Relaxed structures from a DFT study of interstitial B at the coincidence interface of NiAl(110) with two sheets of graphene

They can include metastable forms and reference structures, such as a clean host or a free molecule. Learned potentials proposed many of the starting structures, and made any amorphous part.

A periodic cell (Al64BNi64), relaxed in r2SCAN+rVV10:
129
Lattice="11.4287 0 0 0 11.4287 0 0 0 11.4287" pbc="T T T"
Ni 2.852 2.873 0.001
Ni 5.719 2.868 0.015
Ni 11.413 2.868 0.016
Ni 2.853 5.722 0.039
Ni 5.738 5.722 0.034
Ni 8.566 5.7 0.018
Ni 11.395 5.723 0.035
Ni 2.852 8.544 0.039
Ni 5.738 8.544 0.034
Ni 11.395 8.544 0.034
Ni 8.567 8.567 0.017
Ni 2.852 11.395 0.001
Ni 5.72 11.4 0.015
Ni 11.413 11.398 0.016
Al 1.432 1.419 1.433
Al 4.272 1.419 1.433
Al 7.137 1.419 1.432
Al 9.996 1.419 1.432
Al 1.421 4.28 1.441
Al 4.283 4.28 1.442
Al 7.146 4.268 1.441
Al 9.987 4.268 1.441
Al 1.413 7.133 1.449
Al 4.291 7.133 1.449
Al 7.154 7.133 1.449
Al 9.979 7.133 1.449
Al 1.421 9.987 1.441
Al 4.283 9.986 1.441
Al 7.146 9.998 1.441
Al 9.988 9.999 1.441
Ni 8.567 0.005 2.862
Ni 0.002 2.842 2.862
Ni 2.852 2.849 2.863
Ni 5.703 2.841 2.861
Ni 8.567 2.833 2.862
Ni 2.853 5.705 2.862
Ni 5.722 5.7 2.861
Ni 8.566 5.69 2.862
Ni 11.411 5.7 2.862
Ni 2.852 8.561 2.862
Ni 5.722 8.567 2.862
Ni 8.567 8.577 2.862
Ni 11.411 8.566 2.862
Ni 0.001 11.426 2.862
Ni 2.852 11.418 2.861
Ni 5.703 11.425 2.861
Al 1.432 1.419 4.291
Al 4.273 1.419 4.29
Al 7.137 1.419 4.292
Al 9.996 1.419 4.292
Al 1.421 4.28 4.283
Al 4.284 4.28 4.282
Al 7.146 4.268 4.283
Al 9.987 4.269 4.283
Al 1.413 7.133 4.275
Al 4.291 7.133 4.275
Al 7.154 7.133 4.274
Al 9.979 7.133 4.274
Al 1.421 9.987 4.282
Al 4.283 9.987 4.282
Al 7.146 9.998 4.283
Al 9.988 9.998 4.283
Ni 8.567 2.842 5.726
Ni 2.853 2.872 5.723
Ni 5.72 2.869 5.708
Ni 11.413 2.867 5.708
Ni 2.853 5.723 5.685
Ni 5.739 5.723 5.689
Ni 8.566 5.7 5.706
Ni 11.395 5.723 5.69
Ni 2.852 8.545 5.685
Ni 5.739 8.544 5.689
Ni 11.395 8.545 5.69
Ni 8.567 8.567 5.706
Ni 2.853 11.394 5.723
Ni 5.72 11.398 5.708
Ni 8.567 11.425 5.725
Ni 11.414 11.399 5.708
Al 1.347 1.419 7.071
Al 4.359 1.419 7.069
Al 1.38 4.348 7.104
Al 4.324 4.347 7.105
Al 7.146 4.28 7.145
Al 9.987 4.28 7.145
Al 1.405 7.133 7.129
Al 4.299 7.133 7.129
Al 7.153 7.134 7.137
Al 9.98 7.133 7.137
Al 1.381 9.92 7.105
Al 4.324 9.919 7.104
Al 7.146 9.986 7.145
Al 9.987 9.987 7.145
Al 7.138 1.419 7.156
Al 9.996 1.419 7.156
B 2.852 1.419 8.576
Ni 8.568 2.849 8.576
Ni -0.001 2.872 8.576
Ni 5.705 2.873 8.576
Ni 2.85 3.205 8.574
Ni 5.743 5.722 8.576
Ni 8.566 5.705 8.576
Ni 11.39 5.723 8.576
Ni 2.852 5.764 8.576
Ni 2.852 8.502 8.576
Ni 5.744 8.544 8.576
Ni 11.39 8.545 8.576
Ni 8.567 8.561 8.576
Ni 2.855 11.062 8.578
Ni -0.001 11.394 8.576
Ni 5.705 11.395 8.576
Ni 8.565 11.418 8.576
Al 7.137 1.419 9.996
Al 9.995 1.419 9.997
Al 1.381 4.347 10.048
Al 4.323 4.346 10.047
Al 7.146 4.28 10.007
Al 9.987 4.28 10.008
Al 1.405 7.133 10.024
Al 4.3 7.133 10.024
Al 7.153 7.133 10.015
Al 9.98 7.133 10.015
Al 1.381 9.92 10.048
Al 4.324 9.919 10.049
Al 7.146 9.986 10.008
Al 9.987 9.987 10.007
Al 1.346 1.419 10.083
Al 4.357 1.419 10.082
Ni 8.566 2.842 11.427
Ni 8.566 11.425 11.427

A periodic cell (Al64BNi64), relaxed in r2SCAN+rVV10:
129
Lattice="11.4287 0 0 0 11.4287 0 0 0 11.4287" pbc="T T T"
Ni 0.003 0.008 0.039
Ni 2.889 0.008 0.034
Ni 8.545 0.009 0.035
Ni 0.002 2.83 0.039
Ni 2.889 2.829 0.034
Ni 8.544 2.83 0.034
Ni 5.717 2.853 0.017
Ni 0.002 5.68 0.002
Ni 2.87 5.686 0.016
Ni 8.563 5.684 0.016
Ni 0.002 8.588 0.002
Ni 2.87 8.582 0.016
Ni 8.563 8.583 0.016
Ni 5.716 11.415 0.018
Al 1.442 1.419 1.449
Al 4.304 1.419 1.449
Al 7.129 1.419 1.45
Al 9.992 1.419 1.449
Al 1.434 4.272 1.441
Al 4.296 4.284 1.441
Al 7.138 4.284 1.441
Al 9.999 4.272 1.442
Al 1.422 7.134 1.433
Al 4.287 7.134 1.432
Al 7.146 7.133 1.432
Al 10.011 7.133 1.434
Al 1.434 9.994 1.442
Al 4.296 9.983 1.441
Al 7.137 9.983 1.441
Al 10 9.995 1.442
Ni 0.002 2.847 2.862
Ni 2.872 2.853 2.862
Ni 5.717 2.862 2.862
Ni 8.561 2.852 2.862
Ni 0.002 5.704 2.861
Ni 2.853 5.711 2.862
Ni 5.717 5.72 2.862
Ni 8.58 5.711 2.863
Ni 5.717 8.547 2.862
Ni 0.002 8.564 2.863
Ni 2.854 8.556 2.861
Ni 8.58 8.556 2.863
Ni 0.003 11.42 2.862
Ni 2.873 11.415 2.862
Ni 5.716 11.405 2.862
Ni 8.561 11.414 2.862
Al 1.441 1.419 4.275
Al 4.304 1.419 4.275
Al 7.129 1.419 4.275
Al 9.992 1.419 4.276
Al 1.433 4.272 4.282
Al 4.296 4.284 4.283
Al 7.138 4.284 4.283
Al 10 4.273 4.282
Al 1.423 7.134 4.29
Al 4.287 7.134 4.292
Al 7.146 7.133 4.292
Al 10.011 7.133 4.291
Al 1.434 9.995 4.282
Al 4.296 9.983 4.283
Al 7.137 9.983 4.283
Al 10 9.995 4.283
Ni 0.003 0.008 5.685
Ni 2.889 0.008 5.69
Ni 8.545 0.009 5.69
Ni 0.002 2.831 5.685
Ni 2.889 2.83 5.69
Ni 8.545 2.831 5.69
Ni 5.717 2.853 5.707
Ni 0.003 5.68 5.722
Ni 2.87 5.684 5.708
Ni 5.717 5.711 5.726
Ni 8.564 5.685 5.709
Ni 0.003 8.586 5.722
Ni 2.87 8.583 5.708
Ni 5.717 8.556 5.726
Ni 8.564 8.582 5.708
Ni 5.717 11.415 5.707
Al 1.449 1.419 7.129
Al 4.303 1.419 7.138
Al 7.13 1.419 7.137
Al 9.984 1.419 7.129
Al 1.474 4.205 7.105
Al 9.96 4.206 7.106
Al 4.296 4.272 7.145
Al 7.137 4.273 7.146
Al 1.508 7.133 7.069
Al 9.926 7.134 7.071
Al 4.296 9.994 7.145
Al 7.138 9.995 7.145
Al 1.474 10.061 7.105
Al 9.959 10.062 7.104
Al 4.288 7.134 7.156
Al 7.146 7.133 7.156
Ni 0.003 0.05 8.577
Ni 2.893 0.008 8.577
Ni 8.54 0.008 8.577
Ni 0.002 2.788 8.577
Ni 2.893 2.83 8.576
Ni 5.717 2.847 8.576
Ni 8.54 2.831 8.576
Ni 0.005 5.348 8.579
Ni 2.855 5.681 8.576
Ni 5.715 5.704 8.577
Ni 8.579 5.681 8.577
B 0.002 7.133 8.577
Ni 2.855 8.587 8.576
Ni 5.718 8.563 8.576
Ni 8.578 8.586 8.577
Ni 0 8.918 8.575
Ni 5.716 11.42 8.576
Al 1.45 1.419 10.024
Al 4.303 1.419 10.015
Al 7.13 1.419 10.015
Al 9.984 1.419 10.024
Al 1.475 4.205 10.049
Al 9.96 4.206 10.048
Al 4.296 4.272 10.008
Al 7.137 4.273 10.008
Al 4.288 7.134 9.997
Al 7.145 7.134 9.997
Al 4.296 9.994 10.007
Al 7.138 9.995 10.008
Al 1.473 10.061 10.047
Al 9.96 10.062 10.048
Al 1.507 7.133 10.082
Al 9.925 7.134 10.084
Ni 5.716 5.711 11.427
Ni 5.716 8.556 11.427

A periodic cell (Al64BNi64), relaxed in r2SCAN+rVV10:
129
Lattice="11.4287 0 0 0 11.4287 0 0 0 11.4287" pbc="T T T"
Ni 2.858 5.722 0.015
Ni 8.572 5.691 0.011
Ni 2.858 8.567 0.015
Ni 8.572 8.597 0.011
Al 1.444 1.431 1.426
Al 4.271 1.43 1.426
Al 7.125 1.43 1.418
Al 10.019 1.43 1.418
Al 7.102 4.218 1.395
Al 10.043 4.217 1.394
Al 1.437 4.283 1.434
Al 4.278 4.284 1.435
Al 1.429 7.145 1.445
Al 4.286 7.144 1.445
Al 7.066 7.145 1.36
Al 10.079 7.144 1.358
Al 1.437 10.006 1.434
Al 4.279 10.006 1.434
Al 7.101 10.073 1.394
Al 10.042 10.072 1.394
Ni 0.034 0.019 2.866
Ni 2.857 0.002 2.865
Ni 5.681 0.02 2.865
Ni 8.572 0.062 2.867
Ni 0.034 2.841 2.865
Ni 5.681 2.842 2.865
Ni 8.572 2.799 2.867
Ni 2.858 2.858 2.865
Ni 8.574 5.359 2.871
Ni 2.856 5.715 2.866
Ni 5.718 5.691 2.866
Ni 11.426 5.692 2.865
B 8.573 7.145 2.865
Ni 2.859 8.575 2.865
Ni 5.718 8.598 2.866
Ni 11.425 8.598 2.865
Ni 8.569 8.93 2.868
Al 1.444 1.43 4.305
Al 4.271 1.43 4.304
Al 7.124 1.43 4.313
Al 10.02 1.43 4.313
Al 7.1 4.216 4.338
Al 10.045 4.215 4.339
Al 1.437 4.283 4.297
Al 4.278 4.284 4.297
Al 1.428 7.145 4.286
Al 4.286 7.145 4.286
Al 1.437 10.005 4.296
Al 4.278 10.006 4.297
Al 7.099 10.074 4.338
Al 10.044 10.073 4.337
Al 7.066 7.145 4.371
Al 10.077 7.144 4.371
Ni 2.858 2.864 5.736
Ni 0.011 5.697 5.734
Ni 2.857 5.722 5.716
Ni 5.704 5.695 5.734
Ni 8.572 5.69 5.719
Ni 0.011 8.594 5.733
Ni 2.857 8.567 5.716
Ni 5.704 8.594 5.734
Ni 8.572 8.6 5.718
Ni 2.857 11.426 5.736
Ni 0.03 0.019 5.752
Ni 5.685 0.02 5.753
Ni 8.572 0.019 5.757
Ni 0.03 2.84 5.753
Ni 5.685 2.841 5.753
Ni 8.572 2.841 5.757
Al 4.287 7.144 7.15
Al 1.445 1.43 7.168
Al 4.27 1.43 7.168
Al 7.133 1.43 7.167
Al 10.011 1.43 7.167
Al 1.437 4.295 7.159
Al 4.278 4.295 7.159
Al 7.14 4.284 7.159
Al 10.003 4.283 7.159
Al 1.428 7.145 7.15
Al 7.152 7.144 7.151
Al 9.992 7.145 7.151
Al 1.437 9.994 7.159
Al 4.278 9.994 7.159
Al 7.141 10.006 7.159
Al 10.003 10.005 7.16
Ni 8.572 0.002 8.58
Ni 0.013 2.864 8.58
Ni 2.858 2.874 8.58
Ni 5.702 2.863 8.58
Ni 8.571 2.858 8.58
Ni 2.858 5.731 8.58
Ni 5.721 5.723 8.581
Ni 8.572 5.715 8.579
Ni 11.423 5.722 8.579
Ni 2.858 8.558 8.58
Ni 5.721 8.567 8.58
Ni 8.572 8.574 8.581
Ni 11.423 8.567 8.579
Ni 0.013 11.426 8.58
Ni 2.857 11.415 8.581
Ni 5.702 11.425 8.58
Al 1.445 1.43 9.993
Al 4.27 1.43 9.993
Al 7.133 1.43 9.993
Al 10.011 1.43 9.993
Al 1.437 4.295 10.001
Al 4.279 4.295 10.001
Al 7.141 4.284 10
Al 10.003 4.284 10
Al 1.428 7.145 10.01
Al 4.287 7.144 10.01
Al 7.152 7.144 10.008
Al 9.993 7.145 10.008
Al 1.437 9.994 10.001
Al 4.279 9.994 10.001
Al 7.141 10.006 10.001
Al 10.004 10.006 10
Ni 0.029 0.019 11.408
Ni 5.686 0.02 11.408
Ni 8.572 0.019 11.403
Ni 0.029 2.841 11.407
Ni 5.686 2.842 11.408
Ni 8.571 2.842 11.403
Ni 2.858 2.864 11.424
Ni 0.011 5.695 11.426
Ni 5.705 5.696 11.427
Ni 0.011 8.594 11.426
Ni 5.705 8.592 11.426
Ni 2.858 11.426 11.424

A periodic cell (Al64BNi64), relaxed in r2SCAN+rVV10:
129
Lattice="11.4287 0 0 0 11.4287 0 0 0 11.4287" pbc="T T T"
Ni 5.721 2.856 -0.001
Ni 5.72 5.72 0.008
Ni 5.721 8.584 -0.001
B 0.005 0.005 1.421
Al 4.291 1.425 1.421
Al 7.149 1.425 1.421
Al 1.511 1.511 1.421
Al 9.93 1.512 1.422
Al 1.426 4.291 1.421
Al 4.29 4.289 1.421
Al 7.151 4.29 1.421
Al 10.015 4.291 1.421
Al 1.426 7.149 1.421
Al 4.29 7.149 1.421
Al 7.151 7.15 1.421
Al 10.015 7.148 1.421
Al 1.51 9.928 1.421
Al 9.93 9.928 1.421
Al 4.292 10.014 1.422
Al 7.15 10.014 1.421
Ni 5.721 2.856 2.843
Ni 2.857 5.719 2.844
Ni 5.721 5.72 2.834
Ni 8.585 5.72 2.844
Ni 5.721 8.583 2.843
Ni 2.859 0.005 2.875
Ni 5.721 0.005 2.851
Ni 8.582 0.005 2.875
Ni 0.006 2.86 2.877
Ni 2.873 2.873 2.87
Ni 8.568 2.873 2.87
Ni 0.006 5.719 2.852
Ni 0.006 8.58 2.876
Ni 2.873 8.567 2.87
Ni 8.568 8.566 2.87
Ni 0.005 0.006 3.207
Al 4.3 1.436 4.282
Al 7.141 1.437 4.283
Al 1.478 1.477 4.35
Al 1.438 4.299 4.284
Al 4.3 4.298 4.271
Al 7.141 4.298 4.271
Al 10.003 4.299 4.283
Al 1.438 7.14 4.283
Al 4.3 7.141 4.271
Al 7.141 7.141 4.271
Al 10.003 7.14 4.283
Al 1.477 9.963 4.35
Al 4.3 10.003 4.282
Al 7.141 10.003 4.282
Al 9.963 9.962 4.35
Al 9.963 1.477 4.35
Ni 2.897 0.005 5.725
Ni 5.721 0.005 5.707
Ni 8.544 0.005 5.726
Ni 0.007 2.897 5.726
Ni 2.893 2.891 5.725
Ni 5.721 2.875 5.702
Ni 8.548 2.891 5.725
Ni 0.006 5.72 5.708
Ni 2.877 5.72 5.702
Ni 5.721 5.72 5.691
Ni 8.565 5.72 5.702
Ni 0.006 8.542 5.726
Ni 2.893 8.547 5.725
Ni 8.548 8.548 5.725
Ni 5.72 8.564 5.702
Ni 0.006 0.005 5.767
Al 4.308 1.444 7.136
Al 7.134 1.444 7.136
Al 1.454 1.453 7.136
Al 9.987 1.453 7.136
Al 1.446 4.306 7.135
Al 4.308 4.307 7.136
Al 7.133 4.307 7.136
Al 9.995 4.307 7.135
Al 1.446 7.133 7.136
Al 4.308 7.132 7.136
Al 7.133 7.132 7.135
Al 9.995 7.133 7.136
Al 1.454 9.986 7.136
Al 4.308 9.995 7.135
Al 7.133 9.995 7.136
Al 9.987 9.986 7.135
Ni 0.006 0.005 8.504
Ni 2.897 0.005 8.545
Ni 8.544 0.005 8.546
Ni 0.006 2.897 8.545
Ni 2.893 2.891 8.546
Ni 8.548 2.892 8.546
Ni 0.005 8.542 8.546
Ni 2.893 8.548 8.546
Ni 8.548 8.548 8.546
Ni 5.721 0.005 8.564
Ni 5.721 2.875 8.569
Ni 0.006 5.719 8.563
Ni 2.877 5.72 8.569
Ni 5.721 5.719 8.579
Ni 8.564 5.72 8.569
Ni 5.721 8.564 8.569
Al 1.478 1.477 9.921
Al 9.964 1.476 9.921
Al 1.478 9.962 9.921
Al 9.963 9.962 9.921
Al 4.3 1.437 9.989
Al 7.141 1.436 9.989
Al 1.438 4.299 9.988
Al 4.3 4.298 10
Al 7.141 4.299 10.001
Al 10.004 4.299 9.988
Al 1.438 7.14 9.988
Al 4.3 7.141 10.001
Al 7.141 7.141 10
Al 10.003 7.14 9.987
Al 4.3 10.002 9.988
Al 7.141 10.003 9.989
Ni 0.007 0.004 11.064
Ni 2.859 0.005 11.396
Ni 5.72 0.005 11.42
Ni 8.582 0.005 11.396
Ni 0.006 2.86 11.395
Ni 2.873 2.873 11.401
Ni 8.568 2.873 11.401
Ni 0.007 5.72 11.42
Ni 2.856 5.719 11.427
Ni 8.584 5.72 11.427
Ni 0.006 8.579 11.394
Ni 2.873 8.567 11.401
Ni 8.568 8.566 11.401

A periodic cell (Al64BNi64), relaxed in r2SCAN+rVV10:
129
Lattice="11.4287 0 0 0 11.4287 0 0 0 11.4287" pbc="T T T"
Ni 0.002 2.85 0.005
Ni 2.858 2.849 0.006
Ni 5.714 2.85 0.005
Ni 8.57 2.849 0.006
Ni 2.853 5.719 0.006
Ni 5.72 5.719 0.006
Ni 8.578 5.7 0.006
Ni 11.423 5.7 0.005
Ni 2.843 8.564 0.005
Ni 5.729 8.564 0.005
Ni 8.587 8.564 0.005
Ni 11.414 8.563 0.006
Ni 2.853 11.408 0.005
Ni 5.719 11.408 0.005
Ni 8.578 11.427 0.005
Ni 11.423 11.427 0.005
Al 1.433 1.419 1.426
Al 4.286 1.411 1.419
Al 7.139 1.418 1.426
Al 10.001 1.429 1.434
Al 1.433 4.281 1.426
Al 4.287 4.288 1.419
Al 7.14 4.28 1.426
Al 10 4.269 1.434
Al 1.421 7.142 1.427
Al 7.151 7.143 1.427
Al 10.001 7.134 1.436
Al 4.286 7.151 1.418
Al 1.421 9.985 1.426
Al 4.286 9.976 1.418
Al 7.151 9.985 1.426
Al 10.001 9.994 1.435
Ni 2.876 2.849 2.829
Ni 5.698 2.849 2.829
Ni 2.876 5.735 2.833
Ni 5.697 5.736 2.833
Ni 2.853 8.564 2.85
Ni 5.719 8.564 2.849
Ni 2.875 11.393 2.833
Ni 5.696 11.392 2.833
Ni 0.025 2.85 2.867
Ni 8.547 2.849 2.866
Ni 0.021 5.717 2.852
Ni 8.551 5.717 2.852
Ni 8.578 8.564 2.869
Ni 11.424 8.564 2.869
Ni 0.021 11.411 2.852
Ni 8.552 11.41 2.852
Al 10 1.343 4.214
Al 1.5 1.379 4.249
Al 7.072 1.377 4.247
Al 1.5 4.321 4.248
Al 7.073 4.32 4.249
Al 10.001 4.356 4.215
Al 4.286 1.402 4.273
Al 4.286 4.296 4.273
Al 1.433 7.143 4.288
Al 7.139 7.144 4.289
Al 10.001 7.135 4.3
Al 4.286 7.151 4.281
Al 1.433 9.984 4.289
Al 4.286 9.977 4.28
Al 7.139 9.984 4.288
Al 10.001 9.992 4.3
Ni 2.917 2.849 5.72
Ni 5.655 2.849 5.72
Ni 8.215 2.846 5.72
B 10.001 2.849 5.72
Ni 0.357 2.852 5.72
Ni 0.026 5.704 5.72
Ni 2.875 5.741 5.72
Ni 5.697 5.741 5.72
Ni 8.547 5.703 5.72
Ni 0.002 8.563 5.72
Ni 2.858 8.564 5.72
Ni 5.714 8.563 5.72
Ni 8.57 8.565 5.72
Ni 0.026 11.425 5.72
Ni 2.876 11.387 5.72
Ni 5.697 11.387 5.72
Ni 8.546 11.424 5.72
Al 10 7.135 7.14
Al 10 9.992 7.14
Al 10 1.343 7.225
Al 1.5 1.379 7.191
Al 4.286 1.402 7.167
Al 7.072 1.377 7.192
Al 1.5 4.321 7.192
Al 4.286 4.297 7.167
Al 7.073 4.32 7.191
Al 10.001 4.355 7.225
Al 1.434 7.143 7.152
Al 7.139 7.143 7.151
Al 4.286 7.15 7.159
Al 1.433 9.984 7.151
Al 4.286 9.977 7.159
Al 7.139 9.984 7.151
Ni 0.025 2.849 8.574
Ni 2.875 2.85 8.611
Ni 5.697 2.849 8.611
Ni 8.547 2.849 8.573
Ni 0.02 5.718 8.588
Ni 2.876 5.735 8.607
Ni 5.697 5.735 8.607
Ni 8.551 5.717 8.588
Ni 2.853 8.563 8.59
Ni 5.72 8.564 8.59
Ni 8.577 8.564 8.571
Ni 11.423 8.563 8.571
Ni 0.021 11.41 8.588
Ni 2.875 11.392 8.606
Ni 5.696 11.392 8.607
Ni 8.552 11.41 8.588
Al 1.433 1.419 10.014
Al 4.286 1.411 10.021
Al 7.139 1.418 10.014
Al 10.001 1.429 10.005
Al 1.433 4.281 10.014
Al 4.286 4.288 10.021
Al 7.14 4.28 10.014
Al 10.001 4.27 10.005
Al 1.421 7.143 10.013
Al 7.151 7.143 10.013
Al 10 7.134 10.004
Al 4.287 7.151 10.022
Al 1.421 9.984 10.013
Al 4.286 9.976 10.022
Al 7.151 9.985 10.013
Al 10.001 9.994 10.004

A periodic cell (Al64BNi64), relaxed in r2SCAN+rVV10:
129
Lattice="11.4287 0 0 0 11.4287 0 0 0 11.4287" pbc="T T T"
Al 1.419 1.437 1.411
Al 4.28 1.429 1.421
Al 7.133 1.422 1.43
Al 9.986 1.429 1.422
Al 7.133 4.276 1.437
Al 7.133 7.17 1.437
Al 1.419 10.009 1.41
Al 4.281 10.017 1.422
Al 7.133 10.024 1.43
Al 9.986 10.017 1.421
Al 1.419 4.217 1.495
Al 4.346 4.253 1.461
Al 9.919 4.251 1.462
Al 1.419 7.229 1.495
Al 4.347 7.195 1.462
Al 9.92 7.194 1.461
Ni 2.842 0.008 2.841
Ni 11.425 0.009 2.841
Ni 2.872 5.723 2.844
Ni 11.395 5.723 2.844
Ni 5.7 0.009 2.861
Ni 8.567 0.009 2.86
Ni 5.722 2.837 2.876
Ni 8.543 2.837 2.877
Ni 2.868 2.856 2.858
Ni 11.399 2.856 2.858
Ni 5.721 5.723 2.881
Ni 8.544 5.723 2.881
Ni 2.867 8.591 2.858
Ni 5.723 8.609 2.877
Ni 8.545 8.608 2.877
Ni 11.398 8.59 2.858
Al 1.419 1.439 4.274
Al 4.268 1.43 4.283
Al 7.133 1.421 4.292
Al 9.998 1.43 4.283
Al 1.419 4.303 4.276
Al 4.28 4.292 4.284
Al 7.133 4.284 4.291
Al 9.986 4.292 4.284
Al 1.419 7.143 4.276
Al 4.28 7.154 4.284
Al 7.133 7.162 4.291
Al 9.987 7.154 4.284
Al 1.419 10.007 4.274
Al 4.269 10.016 4.283
Al 7.134 10.025 4.292
Al 9.998 10.016 4.284
Ni 0.005 0.009 5.704
Ni 2.833 0.008 5.705
Ni 5.69 0.009 5.704
Ni 8.577 0.009 5.704
Ni 2.841 2.872 5.704
Ni 5.7 2.853 5.704
Ni 8.566 2.853 5.704
Ni 11.425 2.873 5.705
Ni 2.849 5.724 5.705
Ni 5.706 5.723 5.705
Ni 8.561 5.723 5.704
Ni 11.418 5.722 5.705
Ni 2.841 8.574 5.705
Ni 5.7 8.593 5.704
Ni 8.567 8.593 5.705
Ni 11.425 8.574 5.705
Al 1.419 1.439 7.134
Al 4.268 1.43 7.125
Al 7.133 1.421 7.117
Al 9.998 1.43 7.125
Al 1.419 4.303 7.134
Al 4.28 4.292 7.125
Al 7.133 4.284 7.118
Al 9.986 4.291 7.125
Al 1.419 7.143 7.133
Al 4.28 7.155 7.125
Al 7.134 7.162 7.118
Al 9.987 7.154 7.125
Al 1.419 10.008 7.135
Al 4.269 10.016 7.125
Al 7.133 10.025 7.117
Al 9.998 10.017 7.125
Ni 5.7 0.009 8.549
Ni 8.566 0.009 8.548
Ni 5.722 2.837 8.532
Ni 8.543 2.837 8.532
Ni 5.723 5.723 8.528
Ni 8.545 5.723 8.528
Ni 5.723 8.609 8.532
Ni 8.544 8.61 8.532
Ni 2.842 0.009 8.568
Ni 11.425 0.009 8.568
Ni 2.868 2.855 8.551
Ni 11.4 2.855 8.551
Ni 2.873 5.723 8.566
Ni 11.393 5.723 8.565
Ni 2.868 8.591 8.551
Ni 11.399 8.591 8.551
Al 1.419 4.217 9.914
Al 4.347 4.252 9.948
Al 9.919 4.251 9.946
Al 1.419 7.229 9.914
Al 4.348 7.196 9.946
Al 9.919 7.194 9.947
Al 1.419 1.437 9.999
Al 4.28 1.429 9.988
Al 7.133 1.422 9.979
Al 9.986 1.429 9.987
Al 7.133 4.276 9.972
Al 7.134 7.17 9.972
Al 1.419 10.009 9.999
Al 4.28 10.017 9.987
Al 7.133 10.024 9.98
Al 9.986 10.017 9.988
Ni 2.849 0.008 11.419
Ni 5.706 0.009 11.419
Ni 8.561 0.008 11.419
Ni 11.418 0.009 11.419
Ni 5.723 2.832 11.419
Ni 8.544 2.832 11.419
Ni 2.873 2.869 11.419
Ni 11.394 2.869 11.419
B 1.419 5.723 11.419
Ni 3.204 5.726 11.418
Ni 5.764 5.723 11.418
Ni 8.502 5.723 11.419
Ni 11.062 5.72 11.417
Ni 2.873 8.577 11.419
Ni 5.722 8.614 11.419
Ni 8.544 8.615 11.419
Ni 11.394 8.577 11.419

A periodic cell (Al64BNi64), relaxed in r2SCAN+rVV10:
129
Lattice="11.4287 0 0 0 11.4287 0 0 0 11.4287" pbc="T T T"
Ni 5.725 0.003 0.047
Ni 5.725 2.848 0.048
Ni 0.011 2.878 0.044
Ni 2.878 2.875 0.03
Ni 8.572 2.873 0.03
Ni 0.011 5.729 0.007
Ni 2.897 5.729 0.011
Ni 5.725 5.707 0.028
Ni 8.553 5.729 0.012
Ni 0.01 8.551 0.007
Ni 2.897 8.55 0.011
Ni 5.725 8.573 0.028
Ni 8.553 8.551 0.012
Ni 0.011 11.4 0.044
Ni 2.879 11.405 0.03
Ni 8.572 11.405 0.031
Al 1.517 1.425 1.391
Al 9.934 1.426 1.393
Al 1.482 4.353 1.426
Al 9.967 4.354 1.426
Al 1.482 9.926 1.426
Al 9.968 9.927 1.427
Al 4.296 1.425 1.478
Al 7.154 1.425 1.478
Al 4.304 4.286 1.467
Al 7.146 4.287 1.467
Al 1.457 7.14 1.451
Al 4.311 7.14 1.459
Al 7.138 7.14 1.459
Al 9.992 7.14 1.451
Al 4.304 9.993 1.467
Al 7.145 9.993 1.467
B 0.011 1.426 2.898
Ni 2.863 2.879 2.898
Ni 5.726 2.855 2.898
Ni 8.585 2.878 2.898
Ni 0.008 3.211 2.896
Ni 2.901 5.728 2.898
Ni 5.724 5.712 2.898
Ni 8.548 5.729 2.898
Ni 0.011 5.771 2.898
Ni 0.01 8.509 2.898
Ni 2.901 8.55 2.898
Ni 5.725 8.568 2.898
Ni 8.548 8.552 2.898
Ni 0.013 11.069 2.9
Ni 2.863 11.402 2.898
Ni 5.723 11.424 2.898
Ni 8.586 11.401 2.898
Al 4.296 1.425 4.318
Al 7.153 1.425 4.319
Al 4.304 4.286 4.329
Al 7.145 4.287 4.33
Al 1.458 7.14 4.346
Al 4.311 7.14 4.337
Al 7.138 7.14 4.337
Al 9.992 7.14 4.345
Al 4.304 9.993 4.33
Al 7.145 9.993 4.329
Al 1.516 1.425 4.404
Al 9.933 1.426 4.404
Al 1.481 4.353 4.369
Al 9.967 4.354 4.37
Al 1.482 9.925 4.371
Al 9.968 9.926 4.37
Ni 5.724 0.003 5.749
Ni 5.724 2.848 5.749
Ni 0.01 2.879 5.752
Ni 2.878 2.874 5.766
Ni 8.571 2.874 5.766
Ni 0.011 5.728 5.79
Ni 2.896 5.728 5.785
Ni 5.724 5.707 5.768
Ni 8.553 5.729 5.785
Ni 0.01 8.551 5.79
Ni 2.896 8.55 5.785
Ni 5.725 8.573 5.768
Ni 8.553 8.55 5.785
Ni 0.01 11.401 5.752
Ni 2.878 11.406 5.766
Ni 8.571 11.405 5.766
Al 1.43 1.426 7.184
Al 4.295 1.426 7.183
Al 7.154 1.425 7.182
Al 10.018 1.425 7.184
Al 1.441 4.286 7.192
Al 4.304 4.275 7.192
Al 7.145 4.275 7.191
Al 10.008 4.286 7.192
Al 1.449 7.14 7.199
Al 4.312 7.14 7.2
Al 7.137 7.14 7.2
Al 10 7.14 7.199
Al 1.441 9.993 7.192
Al 4.304 10.005 7.191
Al 7.146 10.005 7.192
Al 10.007 9.993 7.192
Ni 2.861 0.003 8.612
Ni 5.725 0.012 8.612
Ni 8.588 0.003 8.613
Ni 2.861 2.848 8.612
Ni 5.725 2.839 8.613
Ni 8.588 2.848 8.613
Ni 0.01 2.855 8.614
Ni 0.011 5.712 8.612
Ni 2.88 5.707 8.612
Ni 5.724 5.696 8.613
Ni 8.569 5.706 8.613
Ni 0.01 8.568 8.613
Ni 2.88 8.573 8.613
Ni 5.725 8.583 8.613
Ni 8.569 8.573 8.613
Ni 0.01 11.424 8.611
Al 1.431 1.425 10.041
Al 4.295 1.426 10.043
Al 7.154 1.425 10.043
Al 10.019 1.425 10.041
Al 1.442 4.287 10.033
Al 4.304 4.275 10.033
Al 7.146 4.275 10.034
Al 10.008 4.287 10.033
Al 1.449 7.14 10.026
Al 4.312 7.14 10.025
Al 7.137 7.14 10.025
Al 10 7.14 10.026
Al 1.441 9.993 10.033
Al 4.304 10.005 10.033
Al 7.146 10.005 10.034
Al 10.008 9.993 10.033
